Relaxed structures: Fm-3m CaO(100) on R-3m AgInO2(01-12)

2 cells of CaO(100) on 1 of AgInO2(01-12), with [011] along [2-1-10]; the film is strained by −2.9% and −3.4% in the plane and +1.8% along its normal. The learned potential PET-MAD placed the film on the substrate, for up to three pairs of terminations. DFT then relaxed up to 6 Å on each side of the interface, with the rest of the substrate held and the rest of the film rigid, and the same atoms of each slab alone.

The interface (9 Ag, 16 Ca, 9 In and 34 O atoms), relaxed in r2SCAN+rVV10:
68
Lattice="3.2755 0 0 0 6.5816 0 0 0 56" pbc="T T F"
O 3.275 2.051 7.171
In 1.637 3.17 7.81
Ag 0.001 0.081 7.863
O 0 4.594 8.273
O 1.638 2.88 9.942
In 0 4.196 10.444
Ag 1.64 0.893 10.529
O 1.638 5.473 11.06
O 0 3.678 12.573
Ag 0 1.691 13.169
In 1.638 4.982 13.169
O 0 6.286 13.765
O 1.638 4.493 15.29
Ag 1.638 2.506 15.886
In 0 5.797 15.886
O 1.638 0.519 16.482
O 0 5.309 18.007
In 1.638 0.031 18.603
Ag 0 3.321 18.603
O 0 1.334 19.199
O 1.638 6.123 20.724
In 0 0.846 21.32
Ag 1.638 4.136 21.32
O 1.638 2.15 21.916
O 0 0.357 23.441
In 1.638 1.661 24.037
Ag 0 4.952 24.037
O 0 2.964 24.633
O 1.638 1.179 26.164
Ag 1.638 5.733 26.618
In 0 2.491 26.76
O 1.638 3.759 27.257
Ag 0.001 0.098 28.962
O 0 2.148 29.007
In 1.638 3.513 29.444
O 0 4.784 29.655
O 1.638 3.288 31.704
Ca 0 1.621 31.783
Ca 0 5.044 31.894
O 1.638 0.058 32.022
Ca 1.638 0.052 34.31
O 0 1.709 34.272
Ca 1.638 3.322 34.281
O 0 4.955 34.299
O 1.638 0.042 36.716
Ca 0 1.687 36.716
O 1.638 3.333 36.716
Ca 0 4.978 36.716
Ca 1.638 0.042 39.156
O 0 1.687 39.156
Ca 1.638 3.333 39.156
O 0 4.978 39.156
O 1.638 0.042 41.596
Ca 0 1.687 41.596
O 1.638 3.333 41.596
Ca 0 4.978 41.596
Ca 1.638 0.042 44.036
O 0 1.687 44.036
Ca 1.638 3.333 44.036
O 0 4.978 44.036
O 1.638 0.042 46.45
Ca 0.003 1.688 46.466
O 1.638 3.333 46.45
Ca 0.003 4.979 46.466
O 0 1.685 48.84
O 0 4.976 48.84
Ca 1.639 0.04 48.884
Ca 1.639 3.33 48.884

The strained slab of Fm-3m CaO(100) alone (16 Ca and 16 O atoms), relaxed in r2SCAN+rVV10:
32
Lattice="3.2755 0 0 0 6.5816 0 0 0 30.24" pbc="T T F"
Ca 0.001 1.704 6.626
Ca 0.001 4.995 6.626
O 1.639 0.058 6.653
O 1.639 3.349 6.653
Ca 1.639 0.059 9.033
O 0.001 1.704 9.022
Ca 1.639 3.349 9.033
O 0.001 4.995 9.022
O 1.638 0.059 11.457
Ca 0.001 1.705 11.457
O 1.638 3.35 11.457
Ca 0.001 4.996 11.457
Ca 1.638 0.059 13.897
O 0.001 1.705 13.897
Ca 1.638 3.35 13.897
O 0.001 4.996 13.897
O 1.638 0.059 16.337
Ca 0.001 1.705 16.337
O 1.638 3.35 16.337
Ca 0.001 4.996 16.337
Ca 1.638 0.059 18.776
O 0.001 1.705 18.776
Ca 1.638 3.35 18.776
O 0.001 4.996 18.776
O 1.639 0.059 21.191
Ca 0.004 1.706 21.206
O 1.639 3.35 21.191
Ca 0.004 4.997 21.206
Ca 1.64 0.057 23.625
O 0.001 1.702 23.581
Ca 1.64 3.348 23.625
O 0.001 4.993 23.581
